Relaxed structures: I4/mcm Ta2Ni(110) on Pnma ThS2(001)

3 cells of Ta2Ni(110) on 2 of ThS2(001), with [1-1-3] along [1-10]; the film is strained by +0.3% and −1.7% in the plane and +1.1% along its normal. The learned potential PET-MAD placed the film on the substrate, for up to three pairs of terminations. DFT then relaxed up to 6 Å on each side of the interface, with the rest of the substrate held and the rest of the film rigid, and the same atoms of each slab alone.

The interface (18 Ni, 48 S, 36 Ta and 24 Th atoms), relaxed in r2SCAN+rVV10:
126
Lattice="4.2853 7.2693 0 -4.2853 7.2693 0 0 0 51.2" pbc="T T F"
S 1.069 3.367 6.776
S 1.069 10.636 6.776
S -1.075 6.24 7.498
S 3.211 6.24 7.498
Th -1.076 1.849 7.624
Th -1.076 9.118 7.624
S -3.215 8.184 9.083
S 1.07 8.184 9.083
Th 1.063 5.428 9.176
Th 1.063 12.698 9.176
S -1.074 3.477 9.826
S -1.074 10.746 9.826
S -1.072 7.063 11.262
S 3.213 7.063 11.262
Th -3.214 9.051 11.709
Th 1.071 9.051 11.709
S 1.071 4.651 12.04
S 1.071 11.92 12.04
S -1.071 2.619 13.248
S -1.071 9.888 13.248
Th -1.071 5.446 13.666
Th -1.071 12.715 13.666
S -3.214 7.479 14.072
S 1.071 7.479 14.072
S 1.071 3.844 15.528
S 1.071 11.113 15.528
Th -1.071 9.081 15.934
Th 3.214 9.081 15.934
S -1.071 6.253 16.352
S 3.214 6.253 16.352
S -3.214 8.285 17.56
S 1.071 8.285 17.56
Th -3.214 5.458 17.978
Th 1.071 5.458 17.978
S -1.071 3.425 18.384
S -1.071 10.695 18.384
S -1.071 7.06 19.84
S 3.214 7.06 19.84
Th 1.071 1.823 20.246
Th 1.071 9.092 20.246
S 1.071 4.651 20.664
S 1.071 11.92 20.664
S -1.071 2.619 21.872
S -1.071 9.888 21.872
Th -1.071 5.446 22.29
Th -1.071 12.715 22.29
S -3.214 7.479 22.696
S 1.071 7.479 22.696
S 1.071 3.844 24.152
S 1.071 11.113 24.152
Th -1.071 9.081 24.558
Th 3.214 9.081 24.558
S -1.071 6.253 24.976
S 3.214 6.253 24.976
S -3.214 8.285 26.184
S 1.071 8.285 26.184
Th -3.212 5.474 26.628
Th 1.068 5.474 26.626
S -1.071 10.64 27.047
S -1.072 3.437 27.12
S 3.215 7.215 28.319
S -1.073 7.018 28.368
Th 1.042 1.909 28.784
Th 1.106 9.178 28.782
S 1.292 4.613 29.359
S 0.845 11.878 29.363
Th -1.074 5.263 30.732
S -1.069 2.424 30.771
Th 3.209 6.122 30.929
S -2.939 7.659 31.076
S 0.789 7.67 31.079
S -1.092 10.318 31.794
Ta 0.281 1.872 32.965
Ta 1.869 9.143 32.968
Ta 1.744 4.342 33.305
Ta -2.442 6.726 33.261
Ta 0.289 6.733 33.262
Ta 0.387 11.599 33.297
Ta -1.076 4.328 34.313
Ta 3.213 6.727 34.298
Ta -1.072 9.171 34.304
Ni 1.045 3.07 35.258
Ni -3.218 7.959 35.273
Ni 1.072 7.96 35.275
Ni 1.094 10.341 35.258
Ni -3.225 5.521 35.355
Ni 1.075 5.524 35.358
Ta -1.074 1.889 35.997
Ta -1.074 6.719 36.078
Ta -1.074 11.554 36.08
Ta -2.445 4.279 37.483
Ta 0.298 4.279 37.482
Ta 1.84 6.738 37.487
Ta -2.446 9.153 37.472
Ta 0.3 9.154 37.47
Ta 0.299 14.008 37.485
Ta -1.073 1.88 38.855
Ta -1.073 6.726 38.855
Ta -1.073 11.572 38.855
Ni 1.068 3.093 39.666
Ni -3.217 5.516 39.666
Ni 1.068 5.516 39.666
Ni -3.218 7.939 39.666
Ni 1.068 7.939 39.666
Ni 1.068 10.363 39.666
Ta -1.072 4.306 40.451
Ta 3.213 6.729 40.451
Ta -1.072 9.152 40.451
Ta 0.293 1.879 41.831
Ta 1.837 4.303 41.831
Ta -2.448 6.726 41.831
Ta 0.293 6.726 41.831
Ta 1.837 9.149 41.831
Ta 0.293 11.572 41.831
Ta -1.078 4.303 43.163
Ta 3.208 6.726 43.163
Ta -1.078 9.149 43.163
Ni 1.067 3.092 44.059
Ni -3.218 5.515 44.059
Ni 1.069 5.514 44.06
Ni -3.216 7.938 44.06
Ni 1.067 7.938 44.059
Ni 1.069 10.361 44.06
Ta -1.073 1.88 44.52
Ta -1.073 6.726 44.52
Ta -1.073 11.572 44.52

The strained slab of I4/mcm Ta2Ni(110) alone (18 Ni and 36 Ta atoms), relaxed in r2SCAN+rVV10:
54
Lattice="4.2853 7.2693 0 -4.2853 7.2693 0 0 0 25.6" pbc="T T F"
Ta 0.277 1.911 7.107
Ta 1.859 4.334 7.107
Ta -2.426 6.757 7.107
Ta 0.277 6.757 7.107
Ta 1.859 9.18 7.107
Ta 0.277 11.603 7.107
Ta -1.075 4.334 8.157
Ta 3.211 6.757 8.157
Ta -1.074 9.18 8.157
Ni 1.068 3.122 9.193
Ni -3.217 5.545 9.193
Ni 1.068 5.546 9.193
Ni -3.217 7.969 9.193
Ni 1.068 7.969 9.193
Ni 1.068 10.392 9.193
Ta -1.075 1.911 9.955
Ta -1.075 6.757 9.955
Ta -1.075 11.603 9.955
Ta -2.452 4.334 11.375
Ta 0.303 4.334 11.375
Ta -3.982 6.757 11.375
Ta 1.833 6.757 11.375
Ta -2.452 9.18 11.375
Ta 0.303 9.18 11.375
Ta -1.074 1.91 12.759
Ta -1.074 6.756 12.759
Ta -1.074 11.602 12.759
Ni 1.067 3.123 13.569
Ni -3.218 5.546 13.569
Ni 1.067 5.547 13.57
Ni -3.219 7.97 13.57
Ni 1.067 7.969 13.569
Ni 1.067 10.393 13.57
Ta -1.073 4.336 14.354
Ta 3.212 6.759 14.354
Ta -1.073 9.182 14.354
Ta 0.292 1.91 15.735
Ta 1.836 4.333 15.735
Ta -2.449 6.756 15.735
Ta 0.292 6.756 15.735
Ta 1.836 9.179 15.735
Ta 0.293 11.602 15.735
Ta -1.079 4.333 17.067
Ta 3.207 6.756 17.067
Ta -1.079 9.179 17.067
Ni 1.066 3.122 17.963
Ni -3.219 5.545 17.963
Ni 1.068 5.545 17.964
Ni -3.217 7.968 17.964
Ni 1.066 7.968 17.963
Ni 1.068 10.391 17.964
Ta -1.074 1.91 18.424
Ta -1.074 6.756 18.424
Ta -1.074 11.603 18.424

The interface (18 Ni, 48 S, 36 Ta and 24 Th atoms), relaxed in r2SCAN+rVV10:
126
Lattice="4.2853 7.2693 0 -4.2853 7.2693 0 0 0 51.2" pbc="T T F"
S 1.069 3.367 6.577
S 1.069 10.636 6.577
S -1.075 6.24 7.299
S 3.211 6.24 7.299
Th -1.076 1.849 7.425
Th -1.076 9.118 7.425
S -3.215 8.184 8.884
S 1.07 8.184 8.884
Th 1.063 5.428 8.978
Th 1.063 12.698 8.978
S -1.074 3.477 9.628
S -1.074 10.746 9.628
S -1.072 7.063 11.064
S 3.213 7.063 11.064
Th -3.214 9.051 11.511
Th 1.071 9.051 11.511
S 1.071 4.651 11.841
S 1.071 11.92 11.841
S -1.071 2.619 13.049
S -1.071 9.888 13.049
Th -1.071 5.446 13.467
Th -1.071 12.715 13.467
S -3.214 7.479 13.873
S 1.071 7.479 13.873
S 1.071 3.844 15.33
S 1.071 11.113 15.33
Th -1.071 9.081 15.736
Th 3.214 9.081 15.736
S -1.071 6.253 16.154
S 3.214 6.253 16.154
S -3.214 8.285 17.361
S 1.071 8.285 17.361
Th -3.214 5.458 17.779
Th 1.071 5.458 17.779
S -1.071 3.425 18.185
S -1.071 10.695 18.185
S -1.071 7.06 19.642
S 3.214 7.06 19.642
Th 1.071 1.823 20.048
Th 1.071 9.092 20.048
S 1.071 4.651 20.466
S 1.071 11.92 20.466
S -1.071 2.619 21.673
S -1.071 9.888 21.673
Th -1.071 5.446 22.091
Th -1.071 12.715 22.091
S -3.214 7.479 22.497
S 1.071 7.479 22.497
S 1.071 3.844 23.954
S 1.071 11.113 23.954
Th -1.071 9.081 24.36
Th 3.214 9.081 24.36
S -1.071 6.253 24.778
S 3.214 6.253 24.778
S -3.214 8.285 25.985
S 1.071 8.285 25.985
Th 1.052 5.439 26.338
Th -3.204 5.458 26.366
S -1.086 3.413 26.782
S -1.078 10.688 26.858
S -1.079 7.148 28.225
S 3.295 7.228 28.195
Th -3.117 9.099 28.732
Th 1.055 9.107 28.709
S 0.945 4.56 28.979
S 1.143 11.858 29.014
Th 3.142 5.465 30.375
Th -1.095 5.491 30.643
S -0.969 9.903 30.665
S 1.177 7.375 30.864
S -0.972 2.646 30.983
S -3.093 7.361 31.073
Ni 0.141 1.333 32.535
Ni 0.382 3.763 32.517
Ni 0.259 8.578 32.542
Ni 0.141 10.922 32.476
Ni 0.5 6.211 32.628
Ni 0.288 13.341 32.648
Ta -1.941 7.572 33.421
Ta 2.387 9.868 33.41
Ta 2.43 4.834 33.55
Ta -0.511 4.975 34.678
Ta 1.027 12.179 34.729
Ta 0.965 2.511 34.799
Ta 0.998 7.433 34.808
Ta 3.759 7.38 34.758
Ta -0.54 9.778 34.792
Ta -1.922 7.386 36.144
Ta 2.391 4.952 36.209
Ta 2.393 9.798 36.161
Ni 0.219 6.17 36.944
Ni 0.249 13.434 36.948
Ni 0.235 1.318 36.971
Ni 0.231 3.756 36.954
Ni 0.239 8.594 36.969
Ni 0.255 11.01 36.965
Ta -1.904 4.955 37.763
Ta 2.382 7.378 37.763
Ta -1.904 9.801 37.763
Ta -0.534 2.53 39.157
Ta 1.008 4.955 39.156
Ta -3.277 7.378 39.156
Ta -0.534 7.376 39.157
Ta 1.008 9.801 39.156
Ta -0.534 12.223 39.157
Ta -1.903 4.955 40.508
Ta 2.383 7.378 40.508
Ta -1.903 9.802 40.508
Ni 0.238 1.321 41.359
Ni 0.237 3.743 41.358
Ni 0.238 6.167 41.359
Ni 0.237 8.589 41.358
Ni 0.238 11.013 41.359
Ni 0.237 13.435 41.358
Ta 2.379 4.955 42.118
Ta -1.906 7.378 42.118
Ta 2.379 9.801 42.118
Ta 0.99 2.531 43.541
Ta -0.518 4.954 43.537
Ta 0.99 7.377 43.541
Ta 3.768 7.378 43.537
Ta -0.518 9.801 43.537
Ta 0.99 12.223 43.541
Ta 2.376 4.954 44.676
Ta -1.909 7.377 44.676
Ta 2.376 9.8 44.676

The strained slab of I4/mcm Ta2Ni(110) alone (18 Ni and 36 Ta atoms), relaxed in r2SCAN+rVV10:
54
Lattice="4.2853 7.2693 0 -4.2853 7.2693 0 0 0 25.6" pbc="T T F"
Ni 0.245 1.359 6.796
Ni 0.244 3.782 6.796
Ni 0.245 6.205 6.796
Ni 0.244 8.628 6.796
Ni 0.245 11.051 6.796
Ni 0.244 13.474 6.796
Ta 2.387 4.992 7.592
Ta -1.898 7.415 7.592
Ta 2.387 9.838 7.592
Ta 1.009 2.569 8.895
Ta -0.519 4.992 8.896
Ta 1.009 7.415 8.895
Ta 3.766 7.415 8.896
Ta -0.52 9.838 8.896
Ta 1.009 12.261 8.895
Ta 2.388 4.992 10.287
Ta -1.897 7.415 10.287
Ta 2.388 9.838 10.287
Ni 0.245 1.357 11.085
Ni 0.245 3.78 11.085
Ni 0.245 6.204 11.085
Ni 0.245 8.627 11.085
Ni 0.245 11.05 11.085
Ni 0.245 13.473 11.085
Ta -1.897 4.992 11.883
Ta 2.388 7.415 11.883
Ta -1.897 9.839 11.883
Ta -0.527 2.568 13.277
Ta 1.015 4.992 13.276
Ta -3.27 7.415 13.276
Ta -0.527 7.414 13.277
Ta 1.015 9.838 13.276
Ta -0.527 12.26 13.277
Ta -1.896 4.993 14.628
Ta 2.389 7.416 14.628
Ta -1.896 9.839 14.628
Ni 0.245 1.358 15.479
Ni 0.244 3.78 15.478
Ni 0.245 6.204 15.479
Ni 0.244 8.626 15.478
Ni 0.245 11.05 15.479
Ni 0.244 13.473 15.478
Ta 2.386 4.992 16.238
Ta -1.899 7.416 16.238
Ta 2.386 9.839 16.238
Ta 0.996 2.568 17.66
Ta -0.511 4.992 17.657
Ta 0.996 7.415 17.66
Ta 3.774 7.415 17.657
Ta -0.511 9.838 17.657
Ta 0.996 12.261 17.66
Ta 2.383 4.991 18.796
Ta -1.902 7.414 18.796
Ta 2.383 9.837 18.796

The interface (18 Ni, 48 S, 36 Ta and 24 Th atoms), relaxed in r2SCAN+rVV10:
126
Lattice="4.2853 7.2693 0 -4.2853 7.2693 0 0 0 51.2" pbc="T T F"
S 1.069 3.367 6.816
S 1.069 10.636 6.816
S -1.075 6.24 7.538
S 3.211 6.24 7.538
Th -1.076 1.849 7.664
Th -1.076 9.118 7.664
S -3.215 8.184 9.123
S 1.07 8.184 9.123
Th 1.063 5.428 9.216
Th 1.063 12.698 9.216
S -1.074 3.477 9.866
S -1.074 10.746 9.866
S -1.072 7.063 11.302
S 3.213 7.063 11.302
Th -3.214 9.051 11.749
Th 1.071 9.051 11.749
S 1.071 4.651 12.08
S 1.071 11.92 12.08
S -1.071 2.619 13.287
S -1.071 9.888 13.287
Th -1.071 5.446 13.705
Th -1.071 12.715 13.705
S -3.214 7.479 14.111
S 1.071 7.479 14.111
S 1.071 3.844 15.568
S 1.071 11.113 15.568
Th -1.071 9.081 15.974
Th 3.214 9.081 15.974
S -1.071 6.253 16.392
S 3.214 6.253 16.392
S -3.214 8.285 17.599
S 1.071 8.285 17.599
Th -3.214 5.458 18.017
Th 1.071 5.458 18.017
S -1.071 3.425 18.423
S -1.071 10.695 18.423
S -1.071 7.06 19.88
S 3.214 7.06 19.88
Th 1.071 1.823 20.286
Th 1.071 9.092 20.286
S 1.071 4.651 20.704
S 1.071 11.92 20.704
S -1.071 2.619 21.912
S -1.071 9.888 21.912
Th -1.071 5.446 22.329
Th -1.071 12.715 22.329
S -3.214 7.479 22.736
S 1.071 7.479 22.736
S 1.071 3.844 24.192
S 1.071 11.113 24.192
Th -1.071 9.081 24.598
Th 3.214 9.081 24.598
S -1.071 6.253 25.016
S 3.214 6.253 25.016
S -3.214 8.285 26.224
S 1.071 8.285 26.224
Th 1.079 5.472 26.632
Th 1.066 12.725 26.645
S -1.068 3.376 27.069
S -1.079 10.696 27.115
S 3.189 7.042 28.387
S -1.06 7.168 28.391
Th 1.074 1.851 28.882
Th 1.102 9.114 28.887
S 0.92 4.598 29.316
S 1.213 11.846 29.337
Th -1.105 12.519 30.722
S -1.05 9.644 30.765
Th -1.067 5.885 30.935
S -3.502 7.366 31.019
S 1.38 7.466 31.175
S -0.948 2.981 31.291
Ta 0.329 8.938 32.893
Ta 0.486 3.924 33.087
Ta -3.792 6.624 33.28
Ni 2.5 10.131 33.491
Ni 2.604 5.273 33.592
Ni 2.469 7.698 33.586
Ni -1.741 5.291 33.653
Ni -1.65 7.733 33.688
Ni -1.705 10.138 33.656
Ta 0.404 6.426 34.494
Ta 0.436 11.334 34.521
Ta 0.396 1.7 34.647
Ta 1.751 8.941 35.783
Ta -0.982 4.064 35.859
Ta 1.784 4.086 35.872
Ta -2.51 6.488 35.944
Ta 3.28 6.515 35.887
Ta -0.971 8.933 35.874
Ta 0.384 1.66 37.316
Ta 0.402 6.497 37.261
Ta 0.4 11.343 37.282
Ni -1.746 5.291 38.082
Ni 2.539 5.291 38.082
Ni -1.746 7.714 38.082
Ni 2.54 7.714 38.082
Ni -1.746 10.137 38.082
Ni 2.539 10.137 38.082
Ta 0.399 4.078 38.892
Ta 0.399 8.925 38.892
Ta 0.399 13.771 38.892
Ta -0.966 1.655 40.243
Ta -0.966 6.501 40.243
Ta 1.759 6.502 40.244
Ta -2.526 8.925 40.244
Ta -0.966 11.347 40.243
Ta 1.759 11.348 40.244
Ta 0.398 4.079 41.683
Ta 0.398 8.925 41.683
Ta 0.398 13.771 41.683
Ni -1.744 5.29 42.412
Ni 2.541 5.29 42.411
Ni -1.744 7.714 42.411
Ni 2.541 7.713 42.412
Ni -1.744 10.136 42.412
Ni 2.541 10.137 42.411
Ta 0.4 1.656 43.453
Ta 0.4 6.502 43.453
Ta 0.4 11.348 43.453
Ta -0.918 4.079 44.473
Ta 1.716 4.079 44.472
Ta -2.57 6.502 44.472
Ta 3.367 6.502 44.473
Ta -0.918 8.925 44.473
Ta 1.716 8.925 44.472

The strained slab of I4/mcm Ta2Ni(110) alone (18 Ni and 36 Ta atoms), relaxed in r2SCAN+rVV10:
54
Lattice="4.2853 7.2693 0 -4.2853 7.2693 0 0 0 25.6" pbc="T T F"
Ta 0.4 4.08 7.102
Ta 0.4 8.926 7.102
Ta 0.4 13.772 7.102
Ni -1.743 5.291 7.593
Ni 2.542 5.291 7.593
Ni -1.743 7.714 7.593
Ni 2.542 7.714 7.593
Ni -1.743 10.137 7.593
Ni 2.542 10.137 7.593
Ta 0.399 1.657 8.491
Ta 0.399 6.503 8.491
Ta 0.399 11.349 8.491
Ta -0.979 4.08 9.816
Ta 1.779 4.08 9.816
Ta -2.506 6.503 9.816
Ta 3.306 6.503 9.816
Ta -0.979 8.926 9.816
Ta 1.779 8.926 9.816
Ta 0.399 1.657 11.243
Ta 0.399 6.503 11.243
Ta 0.399 11.349 11.243
Ni -1.743 5.291 12.034
Ni 2.542 5.292 12.034
Ni -1.743 7.715 12.034
Ni 2.543 7.714 12.034
Ni -1.743 10.137 12.034
Ni 2.542 10.138 12.034
Ta 0.402 4.079 12.844
Ta 0.402 8.925 12.844
Ta 0.402 13.771 12.844
Ta -0.963 1.655 14.195
Ta -0.963 6.501 14.195
Ta 1.762 6.502 14.196
Ta -2.524 8.925 14.196
Ta -0.963 11.348 14.195
Ta 1.762 11.348 14.196
Ta 0.401 4.079 15.635
Ta 0.401 8.925 15.635
Ta 0.401 13.771 15.635
Ni -1.741 5.29 16.364
Ni 2.544 5.291 16.363
Ni -1.741 7.714 16.363
Ni 2.544 7.713 16.364
Ni -1.741 10.137 16.364
Ni 2.544 10.137 16.363
Ta 0.403 1.656 17.405
Ta 0.403 6.502 17.405
Ta 0.403 11.348 17.405
Ta -0.915 4.079 18.425
Ta 1.719 4.079 18.424
Ta -2.567 6.502 18.424
Ta 3.37 6.503 18.425
Ta -0.916 8.926 18.425
Ta 1.719 8.925 18.424
